Relaxed structures: Pm-3m RbAu(110) on Fd-3m Ge(110)

1 cell of RbAu(110) on 1 of Ge(110), with [001] along [1-10]; the film is strained by −1.1% and −1.1% in the plane and +0.8% along its normal. The learned potential PET-MAD placed the film on the substrate, for up to three pairs of terminations. DFT then relaxed up to 6 Å on each side of the interface, with the rest of the substrate held and the rest of the film rigid, and the same atoms of each slab alone.

The interface (8 Au, 22 Ge, 2 H and 8 Rb atoms), relaxed in r2SCAN+rVV10:
40
Lattice="4.0008 0 0 0 5.658 0 0 0 57.6" pbc="T T F"
H 0.011 1.942 6.624
H 2.002 5.136 6.62
Ge 0.004 2.852 7.866
Ge 2.004 4.229 7.866
Ge 2.004 0.001 9.837
Ge 0.004 1.418 9.837
Ge 0.002 2.829 11.839
Ge 2.003 4.246 11.839
Ge 2 0 13.84
Ge 0 1.415 13.84
Ge 0 2.829 15.84
Ge 2 4.244 15.84
Ge 2 0 17.841
Ge 0 1.415 17.841
Ge 0 2.829 19.841
Ge 2 4.244 19.841
Ge 2 0 21.842
Ge 0 1.415 21.842
Ge 0 2.833 23.84
Ge 2.002 4.242 23.843
Ge 3.996 1.43 25.851
Ge 2.011 5.652 25.855
Ge 0.058 2.78 27.928
Ge 1.991 4.289 27.924
Au 0.911 0.648 28.993
Rb 2.505 2.956 30.891
Rb 2.522 0.154 33.719
Au 0.517 2.982 33.729
Au 0.52 0.165 36.567
Rb 2.521 2.994 36.567
Rb 2.521 0.165 39.45
Au 0.52 2.994 39.45
Au 0.52 0.165 42.332
Rb 2.521 2.994 42.332
Rb 2.521 0.165 45.215
Au 0.52 2.994 45.215
Rb 2.518 2.998 48.03
Au 0.518 0.171 48.117
Au 0.512 3.007 50.796
Rb 2.517 0.175 50.986

The strained slab of Pm-3m RbAu(110) alone (8 Au and 8 Rb atoms), relaxed in r2SCAN+rVV10:
16
Lattice="4.0008 0 0 0 5.658 0 0 0 33.6" pbc="T T F"
Rb 2.523 3.015 6.705
Au 0.519 0.189 6.893
Au 0.523 3.006 9.574
Rb 2.525 0.178 9.66
Au 0.526 0.176 12.476
Rb 2.527 3.005 12.476
Rb 2.527 0.176 15.358
Au 0.526 3.005 15.358
Au 0.526 0.176 18.241
Rb 2.527 3.005 18.241
Rb 2.527 0.176 21.124
Au 0.526 3.005 21.124
Rb 2.523 3.009 23.939
Au 0.524 0.181 24.025
Au 0.518 3.017 26.705
Rb 2.523 0.185 26.895
